Relaxed structures: Cu2MoSe4

In Cu2MoSe4, one Mo atom in 5 was replaced by V or W. All runs used one cell of 35 atoms, in which the atoms and the lattice relaxed.

V substituting for Mo in Cu2MoSe4 (I-42m), 1 in 5, relaxed in r2SCAN+rVV10:
{"group": "I-4", "cell": {"a": 12.294, "c": 10.67}, "sites": [["Cu", "4f", 0, 0.5, 0.0003], ["Cu", "8g", 0.1001, 0.1998, 0.0002], ["Cu", "8g", 0.1002, 0.1999, 0.5001], ["Mo", "8g", 0.0999, 0.6999, 0.4998], ["Se", "8g", 0.0463, 0.3489, 0.6318], ["Se", "8g", 0.0472, 0.8579, 0.8698], ["Se", "8g", 0.051, 0.8465, 0.368], ["Se", "8g", 0.0534, 0.3508, 0.1315], ["Se", "8g", 0.2465, 0.7484, 0.6312], ["V", "2a", 0, 0, 0]]}

V substituting for Mo in Cu2MoSe4 (I-42m), 1 in 5, relaxed in rVV10:
{"group": "I-4", "cell": {"a": 12.474, "c": 10.701}, "sites": [["Cu", "4f", 0, 0.5, 0.0004], ["Cu", "8g", 0.1, 0.1995, 0.0002], ["Cu", "8g", 0.1001, 0.1998, 0.5], ["Mo", "8g", 0.1, 0.6999, 0.4997], ["Se", "8g", 0.0457, 0.3486, 0.6348], ["Se", "8g", 0.0469, 0.8585, 0.8666], ["Se", "8g", 0.0512, 0.8461, 0.3649], ["Se", "8g", 0.0538, 0.3508, 0.1346], ["Se", "8g", 0.246, 0.7482, 0.6342], ["V", "2a", 0, 0, 0]]}

W substituting for Mo in Cu2MoSe4 (I-42m), 1 in 5, relaxed in r2SCAN+rVV10:
{"group": "I-4", "cell": {"a": 12.309, "c": 10.746}, "sites": [["Cu", "4f", 0, 0.5, 0.5], ["Cu", "8g", 0.1001, 0.2, 0.5001], ["Cu", "8g", 0.1002, 0.2006, 0], ["Mo", "8g", 0.0998, 0.7, 0.5001], ["Se", "8g", 0.0467, 0.3489, 0.6307], ["Se", "8g", 0.0488, 0.8538, 0.8687], ["Se", "8g", 0.0511, 0.8464, 0.3693], ["Se", "8g", 0.0536, 0.3513, 0.1308], ["Se", "8g", 0.2464, 0.7488, 0.6307], ["W", "2a", 0, 0, 0]]}

W substituting for Mo in Cu2MoSe4 (I-42m), 1 in 5, relaxed in rVV10:
{"group": "I-4", "cell": {"a": 12.493, "c": 10.764}, "sites": [["Cu", "4f", 0, 0.5, 0.0001], ["Cu", "8g", 0.1002, 0.2, 0.5], ["Cu", "8g", 0.1002, 0.2006, 0.0001], ["Mo", "8g", 0.0998, 0.7, 0.5001], ["Se", "8g", 0.0462, 0.3488, 0.6338], ["Se", "8g", 0.0486, 0.8541, 0.8656], ["Se", "8g", 0.0512, 0.8459, 0.3662], ["Se", "8g", 0.0542, 0.3515, 0.134], ["Se", "8g", 0.2458, 0.7486, 0.6339], ["W", "2a", 0, 0, 0]]}
